Relaxed structures from a DFT study of these cases:
- solid Ga(dmap)2Cl; molecular crystal, 2 formula units per primitive cell
- gaseous Ga(dmap)2Cl; 2 formula units per primitive cell

They can include metastable forms, forms that only their symmetry keeps from distorting, and reference structures, such as a clean host or a free molecule. Many lattices were held, and may come from another functional.

The crystal (GaC10H24N2O2Cl), relaxed in rev-vdW-DF2 with the lattice free:
{"group": "P-1", "cell": {"a": 7.747, "b": 7.942, "c": 11.91, "alpha": 98.94, "beta": 93.06, "gamma": 102.6}, "sites": [["C", "2i", 0.1141, 0.2737, 0.1837], ["C", "2i", 0.1661, 0.5074, 0.3495], ["C", "2i", 0.1728, 0.1925, 0.6788], ["C", "2i", 0.1892, 0.338, 0.8745], ["C", "2i", 0.2566, 0.2347, 0.3607], ["C", "2i", 0.2648, 0.7959, 0.483], ["C", "2i", 0.3104, 0.6211, 0.4403], ["C", "2i", 0.3127, 0.8469, 0.0772], ["C", "2i", 0.3969, 0.1564, 0.8197], ["C", "2i", 0.4511, 0.7397, 0.0912], ["Cl", "2i", 0.3678, 0.6934, 0.7669], ["Ga", "2i", 0.4858, 0.522, 0.2502], ["H", "2i", 0.0181, 0.7881, 0.7926], ["H", "2i", 0.0421, 0.4556, 0.3876], ["H", "2i", 0.0674, 0.0849, 0.6981], ["H", "2i", 0.0953, 0.2245, 0.8973], ["H", "2i", 0.1008, 0.3702, 0.129], ["H", "2i", 0.1104, 0.2909, 0.6482], ["H", "2i", 0.1138, 0.4272, 0.8445], ["H", "2i", 0.1267, 0.1757, 0.3893], ["H", "2i", 0.1359, 0.587, 0.2861], ["H", "2i", 0.1377, 0.7773, 0.5224], ["H", "2i", 0.1729, 0.1726, 0.1366], ["H", "2i", 0.2094, 0.7763, 0.0087], ["H", "2i", 0.2499, 0.8679, 0.1577], ["H", "2i", 0.25, 0.1421, 0.6123], ["H", "2i", 0.2553, 0.868, 0.4116], ["H", "2i", 0.277, 0.4088, 0.9506], ["H", "2i", 0.3098, 0.1312, 0.3119], ["H", "2i", 0.3107, 0.0492, 0.854], ["H", "2i", 0.3187, 0.5519, 0.514], ["H", "2i", 0.3495, 0.2974, 0.4362], ["H", "2i", 0.3692, 0.8759, 0.5478], ["H", "2i", 0.3736, 0.9758, 0.0559], ["H", "2i", 0.4524, 0.0982, 0.7436], ["H", "2i", 0.4945, 0.2885, 0.9923], ["N", "2i", 0.2335, 0.3625, 0.2866], ["N", "2i", 0.2924, 0.2764, 0.7822], ["O", "2i", 0.3697, 0.5785, 0.1245], ["O", "2i", 0.4778, 0.6514, 0.3943]]}

A free molecule (10 C, 1 Cl, 1 Ga, 24 H, 2 N and 2 O atoms), relaxed in rev-vdW-DF2:
40
pbc="F F F"
H 0.095 2.131 -3.242
H 1.796 1.625 -3.442
H 1.22 2.24 -1.86
H 2.099 1.499 2.899
H 0.875 2.793 3.025
H 1.554 2.348 1.427
H 0.286 -0.344 -3.232
H -0.167 0.539 3.214
H 3.188 -2.518 -0.532
H 1.862 -3.055 0.554
H 2.527 -1.408 0.735
H 1.762 -3.006 -2.518
H 0.071 -2.391 -2.53
H 0.546 -3.62 -1.339
H -3.663 1.732 0.606
H -3.605 0.171 -0.282
H -2.483 1.481 -0.742
H -1.927 -0.678 2.82
H -3.328 -0.984 1.774
H -3.26 0.528 2.752
H 2.536 -0.711 -2.348
H 2.144 0.208 -0.852
H -1.618 2.23 2.205
H -0.75 2.098 0.634
Cl -1.625 -2.688 0.254
O -0.568 0.278 -1.453
O 0.631 -0.174 1.443
C 0.943 1.641 -2.743
C 1.23 1.954 2.404
C 0.55 0.231 -2.316
C 0.138 0.907 2.209
C 2.281 -2.195 0.012
C 0.892 -2.737 -1.89
C -2.999 1.005 0.1
C -2.669 -0.202 2.167
C 1.734 -0.465 -1.624
C -1.086 1.537 1.523
N 1.266 -1.683 -0.927
N -1.996 0.475 1.042
Ga -0.479 -0.793 0.075
